Relaxed structures: R-3m PtCoO2(0001) on P21/m V2O5(001)

7 cells of PtCoO2(0001) on 2 of V2O5(001), with [5-4-10] along [010]; the film is strained by −3.1% and −4.7% in the plane and +1.8% along its normal. The learned potential PET-MAD placed the film on the substrate, for up to three pairs of terminations. DFT then relaxed up to 6 Å on each side of the interface, with the rest of the substrate held and the rest of the film rigid, and the same atoms of each slab alone.

The strained slab of R-3m PtCoO2(0001) alone (14 Co, 28 O and 14 Pt atoms), relaxed in r2SCAN+rVV10:
56
Lattice="-7.0981 0 0 -3.549 -6.2482 0 0 0 24" pbc="T T F"
Pt -7.133 -6.118 6.975
Pt -9.668 -5.225 6.975
Pt -5.105 -4.333 6.975
Pt -7.64 -3.44 6.975
Pt -3.077 -2.547 6.975
Pt -5.612 -1.655 6.975
Pt -1.049 -0.762 6.975
O -7.126 -6.12 9.093
O -9.661 -5.228 9.093
O -5.098 -4.335 9.093
O -7.633 -3.443 9.093
O -3.07 -2.55 9.093
O -5.605 -1.657 9.093
O -1.042 -0.765 9.093
Co -4.091 -5.53 10.099
Co -6.626 -4.638 10.099
Co -9.162 -3.745 10.099
Co -4.598 -2.853 10.099
Co -7.133 -1.96 10.099
Co -2.57 -1.067 10.099
Co -5.105 -0.175 10.099
O -5.62 -5.833 11.124
O -8.155 -4.94 11.124
O -3.592 -4.048 11.124
O -6.127 -3.155 11.124
O -1.564 -2.263 11.124
O -4.099 -1.37 11.124
O -6.634 -0.477 11.124
Pt -5.618 -5.834 13.136
Pt -8.153 -4.941 13.136
Pt -3.59 -4.048 13.136
Pt -6.125 -3.156 13.136
Pt -1.562 -2.263 13.136
Pt -4.097 -1.371 13.136
Pt -6.632 -0.478 13.136
O -5.616 -5.836 15.11
O -8.151 -4.943 15.11
O -3.588 -4.051 15.11
O -6.123 -3.158 15.11
O -1.56 -2.265 15.11
O -4.095 -1.373 15.11
O -6.63 -0.48 15.11
Co -7.146 -6.137 16.165
Co -9.681 -5.244 16.165
Co -5.118 -4.351 16.165
Co -7.653 -3.459 16.165
Co -3.09 -2.566 16.165
Co -5.625 -1.674 16.165
Co -1.062 -0.781 16.165
O -4.109 -5.545 17.09
O -6.645 -4.652 17.09
O -9.18 -3.76 17.09
O -4.617 -2.867 17.09
O -7.152 -1.974 17.09
O -2.589 -1.082 17.09
O -5.124 -0.189 17.09

The interface (14 Co, 88 O, 14 Pt and 24 V atoms), relaxed in r2SCAN+rVV10:
140
Lattice="-7.0981 0 0 -3.549 -6.2482 0 0 0 48" pbc="T T F"
O -7.982 -4.368 7.191
O -4.433 -4.368 7.191
O -4.438 -0.365 8.572
O -0.889 -0.365 8.572
V -7.984 -4.764 8.695
V -4.435 -4.764 8.695
O -9.762 -4.739 9.307
O -6.213 -4.739 9.307
O -7.988 -2.866 9.437
O -4.439 -2.866 9.437
V -4.439 -1.341 9.992
V -0.89 -1.341 9.992
O -6.213 -1.039 10.454
O -2.664 -1.039 10.454
O -7.989 -5.428 10.935
O -4.439 -5.428 10.935
V -9.764 -5.114 11.381
V -6.215 -5.114 11.381
O -6.213 -3.585 11.909
O -2.664 -3.585 11.909
O -7.988 -1.719 12.081
O -4.439 -1.719 12.081
V -6.214 -1.681 12.685
V -2.665 -1.681 12.685
O -9.76 -6.097 12.812
O -6.211 -6.097 12.812
O -7.985 -4.295 14.182
O -4.436 -4.295 14.182
O -6.211 -2.102 14.193
O -2.662 -2.102 14.193
O -4.436 -0.3 15.563
O -0.887 -0.3 15.563
V -7.985 -4.694 15.707
V -4.436 -4.694 15.707
O -9.76 -4.689 16.308
O -6.211 -4.689 16.308
O -7.985 -2.823 16.462
O -4.436 -2.823 16.462
V -4.436 -1.274 16.993
V -0.887 -1.274 16.993
O -6.211 -0.961 17.464
O -2.662 -0.961 17.464
O -7.985 -5.398 17.907
O -4.436 -5.398 17.907
V -9.76 -5.086 18.379
V -6.211 -5.086 18.379
O -6.211 -3.537 18.91
O -2.662 -3.537 18.91
O -7.985 -1.671 19.064
O -4.436 -1.671 19.064
V -6.211 -1.665 19.664
V -2.662 -1.665 19.664
O -9.76 -6.059 19.808
O -6.211 -6.059 19.808
O -7.985 -4.258 21.179
O -4.436 -4.258 21.179
O -6.211 -2.064 21.189
O -2.662 -2.064 21.189
O -4.443 -0.24 22.562
O -0.891 -0.241 22.563
V -7.989 -4.639 22.694
V -4.438 -4.64 22.694
O -6.215 -4.62 23.294
O -2.666 -4.617 23.294
O -7.99 -2.749 23.455
O -4.442 -2.749 23.453
V -4.442 -1.214 23.987
V -0.892 -1.214 23.988
O -6.216 -0.897 24.457
O -2.666 -0.896 24.455
O -7.991 -5.314 24.91
O -4.44 -5.315 24.91
V -9.764 -5.009 25.385
V -6.215 -5.007 25.376
O -6.215 -3.471 25.913
O -2.667 -3.475 25.927
O -7.991 -1.597 26.07
O -4.441 -1.595 26.061
V -6.214 -1.581 26.667
V -2.669 -1.573 26.669
O -9.765 -5.973 26.814
O -6.217 -5.968 26.807
O -6.202 -2.015 28.162
O -2.681 -1.981 28.172
O -8.293 -5.446 30.598
O -3.729 -4.552 30.598
O -6.265 -3.662 30.608
O -1.697 -2.771 30.617
O -4.239 -1.875 30.609
O -6.774 -0.979 30.616
O -2.208 -0.091 30.6
Co -9.818 -5.743 31.536
Co -5.254 -4.855 31.535
Co -7.789 -3.965 31.538
Co -3.23 -3.07 31.535
Co -5.765 -2.177 31.536
Co -1.203 -1.283 31.537
Co -3.735 -0.391 31.533
O -4.251 -6.049 32.596
O -6.785 -5.16 32.596
O -9.321 -4.264 32.597
O -4.757 -3.372 32.595
O -7.293 -2.48 32.597
O -2.731 -1.586 32.596
O -5.264 -0.693 32.595
Pt -4.249 -6.05 34.581
Pt -6.784 -5.158 34.581
Pt -9.319 -4.265 34.582
Pt -4.756 -3.372 34.581
Pt -7.291 -2.48 34.582
Pt -2.729 -1.587 34.581
Pt -5.263 -0.694 34.581
O -4.248 -6.049 36.592
O -6.783 -5.157 36.592
O -9.318 -4.264 36.592
O -4.755 -3.371 36.592
O -7.29 -2.479 36.592
O -2.727 -1.586 36.592
O -5.262 -0.694 36.592
Co -8.312 -5.459 37.617
Co -3.749 -4.566 37.617
Co -6.284 -3.674 37.617
Co -1.721 -2.781 37.617
Co -4.256 -1.889 37.617
Co -6.791 -0.996 37.617
Co -2.228 -0.103 37.617
O -9.84 -5.76 38.594
O -5.277 -4.868 38.594
O -7.812 -3.975 38.594
O -3.249 -3.083 38.594
O -5.784 -2.19 38.594
O -1.221 -1.297 38.594
O -3.756 -0.405 38.594
Pt -9.837 -5.793 40.817
Pt -5.274 -4.9 40.817
Pt -7.809 -4.008 40.817
Pt -3.246 -3.115 40.817
Pt -5.781 -2.223 40.817
Pt -1.218 -1.33 40.817
Pt -3.753 -0.437 40.817

The strained slab of R-3m PtCoO2(0001) alone (14 Co, 28 O and 14 Pt atoms), relaxed in r2SCAN+rVV10:
56
Lattice="-7.0981 0 0 -3.549 -6.2482 0 0 0 24" pbc="T T F"
O -8.297 -5.448 6.884
O -3.734 -4.555 6.884
O -6.269 -3.663 6.884
O -1.706 -2.77 6.884
O -4.241 -1.878 6.884
O -6.776 -0.985 6.884
O -2.213 -0.092 6.884
Co -9.823 -5.749 7.814
Co -5.26 -4.857 7.814
Co -7.795 -3.964 7.813
Co -3.232 -3.071 7.814
Co -5.767 -2.179 7.814
Co -1.204 -1.286 7.813
Co -3.739 -0.394 7.813
O -4.255 -6.052 8.874
O -6.79 -5.16 8.874
O -9.325 -4.267 8.874
O -4.762 -3.374 8.874
O -7.297 -2.482 8.874
O -2.734 -1.589 8.874
O -5.269 -0.697 8.874
Pt -4.254 -6.053 10.858
Pt -6.789 -5.16 10.858
Pt -9.324 -4.268 10.858
Pt -4.761 -3.375 10.858
Pt -7.296 -2.483 10.858
Pt -2.733 -1.59 10.858
Pt -5.268 -0.698 10.858
O -4.254 -6.055 12.867
O -6.788 -5.162 12.867
O -9.323 -4.269 12.867
O -4.761 -3.377 12.867
O -7.296 -2.484 12.867
O -2.732 -1.592 12.867
O -5.268 -0.699 12.867
Co -8.317 -5.464 13.892
Co -3.754 -4.572 13.892
Co -6.289 -3.679 13.892
Co -1.726 -2.787 13.892
Co -4.261 -1.894 13.892
Co -6.796 -1.001 13.892
Co -2.233 -0.109 13.892
O -9.846 -5.766 14.869
O -5.283 -4.873 14.869
O -7.818 -3.981 14.869
O -3.255 -3.088 14.869
O -5.79 -2.196 14.869
O -1.227 -1.303 14.869
O -3.762 -0.41 14.869
Pt -9.842 -5.798 17.092
Pt -5.279 -4.906 17.092
Pt -7.814 -4.013 17.092
Pt -3.252 -3.121 17.092
Pt -5.787 -2.228 17.092
Pt -1.224 -1.335 17.092
Pt -3.759 -0.443 17.092
